Relaxed structures from a DFT study of Cu on Si's site at the C core of the basal 90° Shockley partial in SiC (P63mc)

They can include metastable forms and reference structures, such as a clean host or a free molecule. Learned potentials proposed many of the starting structures, and made any amorphous part.

The defect in the dipole's cell (C448CuSi447, charge -1), relaxed in r2SCAN:
896
Lattice="19.5527 -20.1928 -1.5565 17.7566 20.1928 1.5522 0 0 12.3107" pbc="T T T"
C 8.897 -5.502 -0.062
C 17.578 -17.965 -0.012
Si 19.37 -17.342 -0.007
C 19.453 -15.448 -0.009
Si 15.938 -14.797 -0.01
Si 21.242 -14.822 -0.009
C 15.969 -12.908 -0.011
C 21.282 -12.919 -0.012
Si 14.205 -12.278 -0.012
Si 19.512 -12.288 -0.011
Si 24.851 -12.305 -0.018
C 14.205 -10.407 -0.013
C 19.52 -10.396 -0.011
C 24.864 -10.392 -0.014
Si 12.429 -9.794 -0.015
Si 17.742 -9.767 -0.012
Si 23.083 -9.753 -0.012
Si 28.433 -9.759 -0.016
C 12.414 -7.924 -0.021
C 17.722 -7.876 -0.012
C 23.076 -7.842 -0.01
C 28.443 -7.828 -0.009
Si 8.886 -7.348 -0.034
Si 14.175 -7.292 -0.015
Si 19.49 -7.241 -0.011
Si 24.858 -7.196 -0.009
Si 30.236 -7.205 -0.017
C 14.139 -5.422 -0.014
C 19.438 -5.352 -0.01
C 24.83 -5.283 -0.004
C 30.263 -5.287 -0.021
Si 10.653 -4.889 -0.028
Si 5.423 -4.799 -0.018
Si 15.877 -4.753 -0.01
Si 21.202 -4.705 -0.01
Si 32.085 -4.69 -0.011
Si 26.62 -4.616 0.031
C 10.683 -3.068 -0.029
C 5.512 -2.911 -0.01
C 15.781 -2.864 -0.004
C 21.087 -2.81 -0.013
C 32.166 -2.783 -0.016
Si 13.991 -2.262 -0.001
Si 3.809 -2.23 0.016
Si 19.265 -2.199 -0.008
Si 24.641 -2.114 0.011
Si 30.378 -2.108 -0.028
C 13.771 -0.378 0.022
C 19.054 -0.314 -0.005
C 36.015 -0.303 -0.004
C 26.565 -2.682 0.091
C 4.075 -0.339 0.077
Si 11.928 0.188 0.062
Si 5.966 0.26 0.127
Si 27.168 0.537 0.371
Cu 9.3 0.129 1.086
C 8.116 -2.994 1.362
Si 25.076 0.535 1.403
C 8.858 2.168 1.443
C 20.229 -17.978 1.535
Si 22.038 -17.359 1.54
C 22.116 -15.462 1.532
C 16.805 -15.434 1.528
Si 18.583 -14.809 1.528
Si 23.918 -14.846 1.525
C 13.324 -12.886 1.528
C 18.622 -12.913 1.528
C 23.951 -12.932 1.523
Si 16.856 -12.283 1.527
Si 22.178 -12.293 1.527
C 11.549 -10.414 1.526
C 16.86 -10.401 1.526
C 22.19 -10.391 1.527
C 27.539 -10.403 1.523
Si 9.772 -9.807 1.523
Si 15.085 -9.781 1.526
Si 20.408 -9.761 1.528
Si 25.76 -9.751 1.525
C 9.766 -7.945 1.511
C 15.066 -7.901 1.525
C 20.392 -7.861 1.528
C 25.763 -7.827 1.529
Si 11.532 -7.329 1.524
Si 16.825 -7.26 1.527
Si 22.167 -7.224 1.529
Si 27.55 -7.186 1.534
C 11.515 -5.473 1.525
C 6.273 -5.442 1.517
C 16.776 -5.376 1.529
C 22.12 -5.329 1.53
C 27.558 -5.265 1.546
Si 8.051 -4.85 1.457
Si 13.254 -4.805 1.526
Si 18.527 -4.727 1.53
Si 23.893 -4.674 1.533
Si 29.387 -4.655 1.533
C 2.9 -2.865 1.544
C 13.193 -2.933 1.537
C 18.415 -2.835 1.531
C 23.776 -2.78 1.535
C 29.457 -2.758 1.533
Si 11.421 -2.357 1.519
Si 6.418 -2.337 1.529
Si 16.609 -2.22 1.537
Si 21.937 -2.174 1.531
Si 33.122 -2.174 1.528
C 21.691 -0.292 1.528
C 33.363 -0.281 1.501
Si 19.889 0.327 1.537
Si 35.165 0.336 1.525
Si 29.926 0.394 1.524
C 14.367 2.167 1.545
C 19.72 2.22 1.539
Si 10.667 2.699 1.513
Si 5.177 2.803 1.55
Si 16.136 2.813 1.542
Si 21.463 2.865 1.538
Si 31.857 2.892 1.544
C 10.668 4.642 1.531
C 5.243 4.706 1.539
C 16.058 4.706 1.54
C 21.391 4.75 1.544
C 31.919 4.778 1.543
Si 7.054 5.316 1.51
Si 12.445 5.297 1.537
Si 17.827 5.351 1.541
Si 28.423 5.457 1.548
C 7.073 7.241 1.528
C 12.436 7.219 1.54
C 17.793 7.248 1.542
C 23.116 7.283 1.547
C 28.424 7.32 1.542
Si 10.649 7.851 1.537
Si 16.006 7.864 1.542
Si 21.339 7.889 1.544
Si 26.649 7.916 1.548
C 10.657 9.774 1.541
C 16.005 9.762 1.544
C 21.329 9.767 1.543
C 26.643 9.775 1.538
Si 14.228 10.399 1.543
Si 19.559 10.398 1.543
Si 24.868 10.386 1.54
C 14.253 12.308 1.547
C 19.577 12.289 1.545
C 24.869 12.253 1.536
Si 16.043 12.929 1.547
Si 21.354 12.905 1.543
C 16.101 14.824 1.55
C 21.4 14.787 1.545
Si 27.662 -2.092 1.607
C 11.165 -0.544 1.571
C 1.353 -0.314 1.553
C 16.387 -0.336 1.553
Si 3.165 0.308 1.57
Si 14.552 0.272 1.572
C 3.348 2.2 1.555
C 30.081 2.287 1.558
C 24.908 2.387 1.55
Si 26.659 2.991 1.602
C 26.662 4.846 1.573
Si 23.142 5.404 1.55
Si 17.899 15.451 1.551
C 18.012 17.348 1.558
Si 16.263 17.995 1.554
C 28.156 -0.239 1.737
C 6.822 -0.499 1.786
C 8.275 -0.486 2.596
Si 8.847 -2.32 2.912
Si 8.885 -7.337 3.045
C 8.883 -5.48 3.02
Si 24.682 -2.118 3.043
C 24.409 -0.236 3
C 30.821 -0.249 3.015
Si 22.551 0.361 3.047
Si 7.924 2.745 2.97
C 7.936 4.671 3.044
C 17.573 -17.965 3.067
Si 19.366 -17.341 3.071
C 19.45 -15.448 3.069
Si 15.948 -14.784 3.068
Si 21.24 -14.821 3.068
C 15.976 -12.9 3.067
C 21.28 -12.918 3.066
Si 14.207 -12.28 3.068
Si 19.51 -12.288 3.067
Si 24.852 -12.305 3.061
C 14.207 -10.409 3.066
C 19.52 -10.396 3.067
C 24.865 -10.392 3.065
Si 12.432 -9.798 3.064
Si 17.741 -9.769 3.066
Si 23.084 -9.753 3.066
Si 28.433 -9.757 3.065
C 12.42 -7.933 3.059
C 17.721 -7.877 3.066
C 23.077 -7.842 3.067
C 28.443 -7.827 3.074
Si 14.176 -7.291 3.063
Si 19.489 -7.242 3.067
Si 24.859 -7.197 3.068
Si 30.237 -7.205 3.075
C 14.14 -5.42 3.065
C 19.437 -5.353 3.069
C 24.833 -5.286 3.068
C 30.265 -5.287 3.084
Si 5.424 -4.804 3.064
Si 10.625 -4.841 3.051
Si 15.876 -4.751 3.068
Si 21.2 -4.707 3.069
Si 32.091 -4.697 3.075
Si 26.623 -4.619 3.075
C 10.592 -2.964 3.059
C 5.517 -2.924 3.07
C 15.775 -2.86 3.075
C 21.081 -2.815 3.069
C 32.186 -2.802 3.079
C 26.573 -2.686 3.078
Si 13.979 -2.257 3.077
Si 3.803 -2.239 3.08
Si 19.262 -2.2 3.071
Si 30.415 -2.112 3.07
C 13.685 -0.378 3.127
C 3.991 -0.342 3.109
C 19.043 -0.316 3.069
C 36.004 -0.302 3.076
Si 11.759 0.182 3.15
Si 0.509 0.323 3.094
Si 17.239 0.307 3.079
Si 32.565 0.36 3.053
C 11.626 2.09 3.074
C 6.053 2.15 3.081
C 17.062 2.201 3.077
C 22.35 2.247 3.079
C 32.709 2.254 3.077
C 27.524 2.376 3.148
Si 13.42 2.761 3.079
Si 18.816 2.841 3.075
Si 24.066 2.93 3.1
Si 34.485 2.869 3.078
Si 29.275 2.998 3.093
C 13.361 4.668 3.078
C 18.734 4.729 3.079
C 24.027 4.801 3.1
C 29.298 4.849 3.083
Si 9.747 5.276 3.062
Si 15.141 5.324 3.079
Si 20.494 5.373 3.081
Si 25.779 5.445 3.107
Si 31.068 5.434 3.082
C 9.754 7.212 3.075
C 15.115 7.233 3.081
C 20.46 7.263 3.082
C 25.767 7.311 3.091
Si 7.975 7.866 3.071
Si 13.326 7.854 3.079
Si 18.679 7.877 3.081
Si 23.992 7.905 3.085
Si 29.309 7.917 3.082
C 13.33 9.765 3.082
C 18.672 9.765 3.082
C 23.984 9.771 3.08
Si 11.552 10.418 3.081
Si 16.898 10.398 3.082
Si 22.213 10.395 3.081
C 11.57 12.344 3.085
C 16.922 12.297 3.085
C 22.223 12.277 3.081
Si 18.704 12.92 3.085
Si 23.999 12.88 3.074
Si 13.369 12.95 3.084
C 18.761 14.81 3.088
C 13.415 14.852 3.086
Si 20.549 15.434 3.086
Si 15.227 15.467 3.088
C 15.333 17.366 3.09
Si 18.922 17.982 3.096
Si 5.791 0.263 3.159
Si 27.875 0.564 3.443
Si 8.331 0.247 4.338
C 8.07 -2.999 4.498
Si 29.97 0.539 4.473
C 8.776 2.107 4.519
C 20.228 -17.977 4.61
Si 22.035 -17.357 4.615
C 22.114 -15.461 4.607
C 16.802 -15.436 4.607
Si 18.582 -14.81 4.608
Si 23.915 -14.843 4.601
C 13.321 -12.893 4.607
C 18.622 -12.914 4.607
C 23.949 -12.931 4.6
Si 16.856 -12.283 4.607
Si 22.176 -12.292 4.604
C 11.549 -10.414 4.603
C 16.86 -10.401 4.606
C 22.19 -10.391 4.605
C 27.538 -10.402 4.601
Si 9.773 -9.808 4.598
Si 15.085 -9.779 4.605
Si 20.409 -9.76 4.605
Si 25.76 -9.749 4.604
C 9.767 -7.947 4.584
C 15.065 -7.898 4.604
C 20.394 -7.86 4.606
C 25.761 -7.825 4.608
Si 11.532 -7.327 4.59
Si 16.825 -7.259 4.605
Si 22.17 -7.221 4.606
Si 27.546 -7.176 4.613
C 6.264 -5.456 4.598
C 11.514 -5.468 4.583
C 16.775 -5.375 4.607
C 22.127 -5.324 4.607
C 27.536 -5.241 4.625
Si 8.03 -4.857 4.556
Si 13.252 -4.804 4.601
Si 18.527 -4.727 4.608
Si 23.904 -4.667 4.606
Si 29.341 -4.604 4.609
C 2.901 -2.861 4.62
C 13.189 -2.926 4.61
C 18.414 -2.835 4.61
C 23.81 -2.764 4.598
C 29.339 -2.629 4.605
Si 11.419 -2.374 4.621
Si 6.391 -2.286 4.615
Si 16.611 -2.219 4.612
Si 21.949 -2.172 4.6
Si 33.133 -2.175 4.61
C 1.365 -0.315 4.641
C 16.4 -0.335 4.617
C 21.692 -0.292 4.577
C 33.363 -0.283 4.607
Si 14.58 0.279 4.625
Si 19.888 0.327 4.597
Si 35.163 0.337 4.618
Si 25.116 0.388 4.599
C 3.361 2.194 4.64
C 14.384 2.174 4.614
C 19.715 2.22 4.613
C 24.955 2.285 4.632
C 30.139 2.389 4.622
Si 10.665 2.676 4.592
Si 5.195 2.793 4.636
Si 16.147 2.818 4.614
Si 21.456 2.865 4.615
Si 31.89 2.935 4.618
C 10.646 4.618 4.609
C 5.248 4.699 4.622
C 16.064 4.71 4.617
C 21.389 4.751 4.62
C 26.659 4.833 4.649
C 31.939 4.806 4.619
Si 7.057 5.31 4.594
Si 12.441 5.288 4.613
Si 17.831 5.353 4.618
Si 23.136 5.417 4.626
Si 28.423 5.446 4.631
C 7.074 7.237 4.61
C 12.431 7.213 4.617
C 17.795 7.25 4.619
C 23.112 7.291 4.624
C 28.424 7.313 4.623
Si 10.648 7.854 4.613
Si 16.008 7.866 4.618
Si 21.337 7.892 4.621
Si 26.649 7.914 4.626
C 10.657 9.775 4.619
C 16.006 9.763 4.62
C 21.328 9.769 4.619
C 26.643 9.773 4.616
Si 14.228 10.402 4.62
Si 19.558 10.398 4.621
Si 24.869 10.388 4.617
C 14.253 12.311 4.623
C 19.576 12.289 4.622
C 24.869 12.257 4.612
Si 16.043 12.93 4.623
Si 21.353 12.904 4.621
C 16.1 14.825 4.626
C 21.399 14.786 4.622
Si 17.898 15.453 4.627
C 18.01 17.351 4.633
Si 16.259 17.995 4.631
Si 27.38 -2.063 4.673
C 6.582 -0.389 4.716
Si 3.188 0.302 4.668
Si 26.665 2.972 4.675
C 11.013 -0.545 4.826
C 26.892 -0.232 4.798
C 9.482 -0.55 5.525
Si 8.979 -2.381 5.976
C 17.577 -17.966 6.143
Si 19.369 -17.342 6.149
C 19.452 -15.449 6.147
Si 15.938 -14.797 6.145
Si 21.241 -14.822 6.146
C 15.969 -12.908 6.144
C 21.281 -12.919 6.144
Si 14.205 -12.278 6.144
Si 19.511 -12.288 6.144
Si 24.85 -12.304 6.137
C 14.205 -10.407 6.142
C 19.52 -10.396 6.144
C 24.864 -10.392 6.142
Si 12.429 -9.794 6.141
Si 17.743 -9.767 6.144
Si 23.083 -9.753 6.144
Si 28.433 -9.757 6.14
C 12.415 -7.923 6.136
C 17.723 -7.876 6.143
C 23.076 -7.841 6.145
C 28.444 -7.827 6.147
Si 8.885 -7.35 6.121
Si 14.173 -7.287 6.142
Si 19.491 -7.241 6.145
Si 24.859 -7.195 6.147
Si 30.237 -7.205 6.139
C 8.893 -5.503 6.094
C 14.135 -5.412 6.144
C 19.439 -5.352 6.145
C 30.263 -5.287 6.135
Si 10.649 -4.888 6.135
Si 5.416 -4.806 6.135
Si 15.877 -4.751 6.146
Si 21.202 -4.705 6.145
Si 32.085 -4.689 6.144
C 10.657 -3.06 6.144
C 5.496 -2.923 6.138
C 21.088 -2.81 6.142
C 32.167 -2.783 6.14
Si 19.267 -2.198 6.146
Si 30.378 -2.108 6.127
C 19.055 -0.313 6.147
C 24.231 -0.26 6.102
C 30.644 -0.216 6.08
Si 22.486 0.351 6.127
Si 32.499 0.37 6.125
C 11.681 2.118 6.135
Si 7.947 2.738 6.1
Si 13.455 2.788 6.147
C 7.949 4.66 6.132
Si 9.754 5.283 6.144
Si 7.975 7.869 6.148
C 24.83 -5.283 6.151
Si 26.62 -4.616 6.186
C 15.779 -2.861 6.152
C 26.565 -2.682 6.247
Si 13.991 -2.258 6.152
Si 3.797 -2.233 6.169
Si 24.641 -2.114 6.166
C 13.784 -0.372 6.173
C 4.046 -0.34 6.233
C 36.015 -0.304 6.151
Si 11.985 0.223 6.208
Si 0.505 0.323 6.169
Si 17.237 0.309 6.157
C 6.089 2.152 6.192
C 17.061 2.202 6.157
C 22.341 2.247 6.15
C 32.697 2.255 6.156
C 27.512 2.354 6.227
Si 18.817 2.839 6.155
Si 24.061 2.934 6.154
Si 29.266 2.946 6.176
Si 34.48 2.866 6.159
C 13.375 4.685 6.153
C 18.735 4.728 6.157
C 24.024 4.803 6.158
C 29.291 4.818 6.169
Si 15.152 5.334 6.154
Si 20.495 5.373 6.159
Si 25.779 5.442 6.181
Si 31.061 5.423 6.16
C 9.755 7.215 6.152
C 15.12 7.238 6.157
C 20.46 7.262 6.16
C 25.767 7.309 6.167
Si 13.329 7.856 6.154
Si 18.679 7.877 6.159
Si 23.991 7.905 6.163
Si 29.308 7.918 6.159
C 13.333 9.764 6.158
C 18.672 9.765 6.159
C 23.983 9.771 6.157
Si 11.555 10.414 6.158
Si 16.898 10.398 6.16
Si 22.212 10.393 6.158
C 11.576 12.334 6.163
C 16.921 12.298 6.162
C 22.22 12.273 6.158
Si 13.371 12.948 6.164
Si 18.704 12.92 6.162
Si 23.995 12.872 6.153
C 13.421 14.848 6.168
C 18.76 14.811 6.164
Si 20.548 15.435 6.163
Si 15.23 15.466 6.167
C 15.34 17.364 6.17
Si 18.923 17.982 6.175
Si 5.919 0.253 6.293
Si 27.168 0.537 6.526
Si 9.411 0.209 7.352
C 8.078 -3.021 7.525
Si 8.036 -4.869 7.615
Si 25.076 0.535 7.558
C 8.964 2.106 7.571
C 20.228 -17.979 7.691
Si 22.037 -17.36 7.695
C 22.115 -15.462 7.687
C 16.804 -15.434 7.683
Si 18.583 -14.809 7.684
Si 23.916 -14.846 7.68
C 13.324 -12.886 7.683
C 18.622 -12.913 7.683
C 23.95 -12.933 7.678
Si 16.856 -12.283 7.682
Si 22.177 -12.293 7.682
C 11.548 -10.415 7.681
C 16.86 -10.401 7.681
C 22.19 -10.391 7.682
C 27.539 -10.401 7.678
Si 9.772 -9.807 7.679
Si 15.085 -9.78 7.681
Si 20.408 -9.761 7.683
Si 25.76 -9.75 7.681
C 9.766 -7.944 7.667
C 15.067 -7.9 7.678
C 20.392 -7.861 7.684
C 25.763 -7.827 7.685
Si 11.532 -7.327 7.68
Si 16.826 -7.259 7.682
Si 22.168 -7.224 7.684
Si 27.55 -7.185 7.69
C 6.262 -5.453 7.672
C 11.514 -5.47 7.681
C 16.778 -5.375 7.683
C 22.12 -5.329 7.685
C 27.559 -5.265 7.702
Si 13.246 -4.791 7.681
Si 18.529 -4.727 7.684
Si 23.893 -4.674 7.688
Si 29.387 -4.655 7.688
C 2.896 -2.868 7.701
C 13.175 -2.903 7.691
C 18.418 -2.835 7.685
C 23.776 -2.78 7.69
C 29.457 -2.758 7.689
Si 6.379 -2.352 7.682
Si 11.4 -2.313 7.676
Si 16.615 -2.219 7.69
Si 21.938 -2.174 7.686
Si 33.122 -2.174 7.683
C 11.163 -0.424 7.734
C 1.346 -0.315 7.711
C 16.397 -0.334 7.704
C 21.69 -0.292 7.683
C 33.363 -0.281 7.657
Si 3.154 0.306 7.731
Si 14.576 0.28 7.726
Si 19.889 0.328 7.692
Si 35.165 0.335 7.681
Si 29.927 0.394 7.679
C 3.348 2.199 7.712
C 14.377 2.175 7.699
C 19.719 2.22 7.694
C 30.081 2.287 7.714
C 24.907 2.387 7.706
Si 5.179 2.803 7.706
Si 10.75 2.755 7.67
Si 16.145 2.818 7.697
Si 21.462 2.865 7.693
Si 31.857 2.892 7.7
C 5.242 4.706 7.695
C 10.683 4.662 7.685
C 16.062 4.711 7.696
C 21.391 4.75 7.699
C 26.662 4.846 7.729
C 31.919 4.777 7.699
Si 7.052 5.318 7.667
Si 12.463 5.312 7.693
Si 17.831 5.353 7.696
Si 23.142 5.404 7.706
Si 28.423 5.457 7.703
C 7.073 7.24 7.683
C 12.441 7.226 7.695
C 17.795 7.25 7.697
C 23.116 7.283 7.702
C 28.424 7.32 7.698
Si 10.651 7.854 7.693
Si 16.008 7.867 7.697
Si 21.339 7.888 7.699
Si 26.649 7.916 7.703
C 10.657 9.775 7.697
C 16.006 9.764 7.699
C 21.329 9.766 7.698
C 26.643 9.775 7.694
Si 14.228 10.4 7.699
Si 19.558 10.397 7.699
Si 24.867 10.386 7.695
C 14.254 12.309 7.702
C 19.574 12.288 7.7
C 24.868 12.252 7.691
Si 16.043 12.929 7.702
Si 21.351 12.902 7.698
C 16.101 14.824 7.705
C 21.395 14.783 7.699
Si 17.899 15.451 7.705
C 18.012 17.348 7.712
Si 16.263 17.994 7.708
Si 27.662 -2.092 7.763
Si 26.659 2.991 7.757
C 6.735 -0.514 7.905
C 28.156 -0.239 7.892
C 8.256 -0.511 8.597
Si 8.816 -2.336 9.071
Si 7.939 2.73 9.133
C 17.573 -17.965 9.223
Si 19.365 -17.341 9.227
C 19.45 -15.448 9.224
Si 15.948 -14.784 9.223
Si 21.239 -14.821 9.224
C 15.976 -12.9 9.223
C 21.28 -12.918 9.221
Si 14.207 -12.28 9.223
Si 19.51 -12.288 9.222
Si 24.853 -12.305 9.214
C 14.207 -10.409 9.221
C 19.52 -10.396 9.222
C 24.865 -10.392 9.219
Si 12.432 -9.798 9.218
Si 17.742 -9.769 9.221
Si 23.084 -9.753 9.221
Si 28.433 -9.758 9.22
C 12.421 -7.933 9.212
C 17.722 -7.877 9.221
C 23.077 -7.842 9.223
C 28.443 -7.827 9.229
Si 8.885 -7.337 9.201
Si 14.177 -7.29 9.215
Si 19.49 -7.242 9.222
Si 24.859 -7.197 9.223
Si 30.237 -7.205 9.231
C 8.882 -5.48 9.177
C 14.141 -5.417 9.213
C 19.437 -5.353 9.224
C 24.833 -5.286 9.224
C 30.265 -5.287 9.24
Si 5.418 -4.811 9.223
Si 10.622 -4.832 9.2
Si 15.879 -4.751 9.221
Si 21.2 -4.707 9.224
Si 32.091 -4.697 9.23
Si 26.623 -4.619 9.231
C 5.506 -2.934 9.234
C 10.581 -2.945 9.201
C 15.782 -2.859 9.225
C 21.081 -2.815 9.224
C 32.186 -2.802 9.235
C 26.573 -2.686 9.233
Si 13.992 -2.254 9.231
Si 3.797 -2.243 9.241
Si 19.263 -2.2 9.226
Si 24.682 -2.118 9.199
Si 30.416 -2.112 9.226
C 19.044 -0.316 9.225
C 36.003 -0.302 9.233
C 24.408 -0.236 9.155
C 30.821 -0.249 9.17
Si 17.241 0.308 9.237
Si 22.55 0.361 9.203
Si 32.565 0.36 9.208
C 6.064 2.138 9.227
C 11.659 2.113 9.237
C 17.063 2.202 9.235
C 22.35 2.247 9.235
C 32.709 2.254 9.233
Si 13.443 2.776 9.242
Si 18.816 2.842 9.232
Si 34.484 2.869 9.233
Si 29.275 2.997 9.248
C 7.946 4.655 9.181
C 13.371 4.679 9.234
C 18.735 4.729 9.235
C 29.297 4.849 9.238
Si 9.754 5.278 9.222
Si 15.149 5.331 9.236
Si 20.494 5.373 9.237
Si 31.068 5.434 9.237
C 9.754 7.212 9.23
C 15.118 7.237 9.236
C 20.46 7.263 9.237
C 25.767 7.31 9.246
Si 7.975 7.869 9.225
Si 13.328 7.857 9.237
Si 18.679 7.877 9.237
Si 23.991 7.905 9.241
Si 29.308 7.917 9.237
C 13.331 9.767 9.238
C 18.672 9.765 9.237
C 23.983 9.771 9.235
Si 11.552 10.419 9.237
Si 16.898 10.398 9.238
Si 22.211 10.393 9.236
C 11.57 12.345 9.24
C 16.921 12.297 9.24
C 22.219 12.273 9.236
Si 18.703 12.919 9.24
Si 23.994 12.873 9.23
Si 13.369 12.95 9.24
C 18.759 14.809 9.243
C 13.416 14.852 9.241
Si 20.546 15.431 9.242
Si 15.227 15.467 9.243
C 15.334 17.366 9.245
C 13.723 -0.372 9.276
C 3.981 -0.345 9.273
Si 5.78 0.244 9.31
Si 11.855 0.205 9.318
Si 0.508 0.322 9.253
C 27.524 2.376 9.303
Si 24.066 2.93 9.255
C 24.026 4.801 9.255
Si 25.779 5.445 9.262
Si 18.919 17.981 9.253
Si 27.875 0.564 9.598
Si 8.373 0.231 10.414
Si 29.97 0.539 10.628
C 9.767 -7.946 10.74
Si 11.532 -7.326 10.742
C 11.516 -5.467 10.73
Si 8.031 -4.857 10.715
C 8.072 -3.002 10.659
C 21.691 -0.292 10.733
C 8.784 2.103 10.662
Si 7.058 5.307 10.743
C 20.228 -17.977 10.765
Si 22.036 -17.356 10.769
C 22.115 -15.46 10.761
C 16.802 -15.436 10.762
Si 18.583 -14.81 10.764
Si 23.918 -14.845 10.754
C 13.321 -12.893 10.762
C 18.622 -12.914 10.762
C 23.951 -12.932 10.753
Si 16.856 -12.283 10.762
Si 22.178 -12.293 10.759
C 11.549 -10.414 10.758
C 16.86 -10.401 10.761
C 22.19 -10.391 10.76
C 27.538 -10.404 10.755
Si 9.773 -9.808 10.754
Si 15.085 -9.779 10.759
Si 20.409 -9.76 10.761
Si 25.76 -9.75 10.759
C 15.066 -7.899 10.756
C 20.394 -7.86 10.761
C 25.761 -7.826 10.763
Si 16.825 -7.259 10.76
Si 22.17 -7.221 10.762
Si 27.545 -7.177 10.768
C 6.265 -5.457 10.755
C 16.776 -5.376 10.761
C 22.127 -5.324 10.762
C 27.536 -5.241 10.781
Si 13.259 -4.81 10.753
Si 18.528 -4.727 10.763
Si 23.904 -4.667 10.761
Si 29.341 -4.604 10.765
C 2.902 -2.861 10.782
C 13.21 -2.94 10.756
C 18.415 -2.836 10.765
C 23.81 -2.764 10.753
C 29.339 -2.629 10.761
Si 11.45 -2.383 10.757
Si 6.399 -2.289 10.769
Si 16.613 -2.22 10.768
Si 21.949 -2.172 10.756
Si 33.132 -2.175 10.765
Si 27.38 -2.063 10.829
C 6.628 -0.396 10.85
C 1.366 -0.315 10.801
C 16.404 -0.335 10.775
C 33.363 -0.283 10.763
Si 3.191 0.302 10.829
Si 14.585 0.278 10.795
Si 19.887 0.327 10.755
Si 35.162 0.337 10.775
Si 25.116 0.387 10.754
C 3.362 2.193 10.792
C 14.384 2.173 10.778
C 19.715 2.219 10.77
C 24.955 2.285 10.787
C 30.139 2.389 10.777
Si 10.668 2.671 10.757
Si 5.198 2.786 10.787
Si 16.147 2.818 10.775
Si 21.456 2.865 10.771
Si 31.89 2.935 10.774
Si 26.665 2.972 10.831
C 10.647 4.616 10.765
C 5.249 4.695 10.772
C 16.064 4.71 10.774
C 21.388 4.751 10.775
C 26.659 4.833 10.804
C 31.939 4.806 10.775
Si 12.441 5.287 10.772
Si 17.831 5.353 10.775
Si 23.136 5.417 10.782
Si 28.423 5.446 10.787
C 7.074 7.236 10.756
C 12.431 7.213 10.772
C 17.795 7.25 10.776
C 23.112 7.291 10.779
C 28.424 7.313 10.778
Si 10.648 7.852 10.771
Si 16.008 7.866 10.776
Si 21.336 7.891 10.777
Si 26.649 7.914 10.782
C 10.657 9.775 10.774
C 16.006 9.763 10.777
C 21.327 9.768 10.776
C 26.643 9.773 10.771
Si 14.228 10.402 10.777
Si 19.557 10.397 10.777
Si 24.869 10.387 10.773
C 14.253 12.311 10.779
C 19.574 12.288 10.778
C 24.869 12.256 10.768
Si 16.043 12.93 10.779
Si 21.35 12.902 10.776
C 16.1 14.825 10.782
C 21.395 14.782 10.779
Si 17.898 15.452 10.783
C 18.01 17.35 10.791
Si 16.259 17.995 10.787
C 11.098 -0.56 10.904
C 26.892 -0.232 10.954
C 9.603 -0.584 11.451
Si 9.031 -2.328 12.106
C 30.643 -0.216 12.235
C 24.231 -0.26 12.258
Si 0.505 0.324 12.326
Si 17.234 0.306 12.318
Si 22.486 0.351 12.283
Si 32.498 0.37 12.281
C 11.652 2.093 12.301
C 6.082 2.15 12.341
C 17.06 2.2 12.315
C 22.342 2.246 12.306
C 32.697 2.255 12.311
Si 7.938 2.729 12.268
Si 13.431 2.772 12.31
Si 18.815 2.838 12.312
Si 24.061 2.934 12.309
Si 29.266 2.946 12.331
Si 34.48 2.867 12.315
C 7.939 4.669 12.271
C 13.366 4.675 12.31
C 18.734 4.727 12.314
C 24.024 4.803 12.314
C 29.291 4.818 12.324
Si 9.746 5.275 12.302
Si 15.144 5.327 12.311
Si 20.494 5.372 12.315
Si 25.779 5.442 12.336
Si 31.061 5.423 12.315
C 9.754 7.212 12.307
C 15.117 7.234 12.313
C 20.46 7.262 12.316
C 25.767 7.309 12.322
Si 7.975 7.865 12.301
Si 13.327 7.852 12.312
Si 18.678 7.877 12.315
Si 23.991 7.905 12.318
Si 29.309 7.918 12.315
C 13.332 9.763 12.314
C 18.672 9.765 12.316
C 23.983 9.771 12.313
Si 11.554 10.413 12.314
Si 16.897 10.397 12.316
Si 22.212 10.393 12.314
C 11.576 12.333 12.318
C 16.921 12.297 12.318
C 22.22 12.272 12.314
Si 13.371 12.947 12.32
Si 18.704 12.92 12.318
Si 23.995 12.872 12.309
C 13.421 14.848 12.323
C 18.76 14.811 12.321
Si 20.549 15.435 12.321
Si 15.23 15.466 12.322
C 15.339 17.364 12.326
Si 18.923 17.982 12.334
C 27.512 2.353 12.382
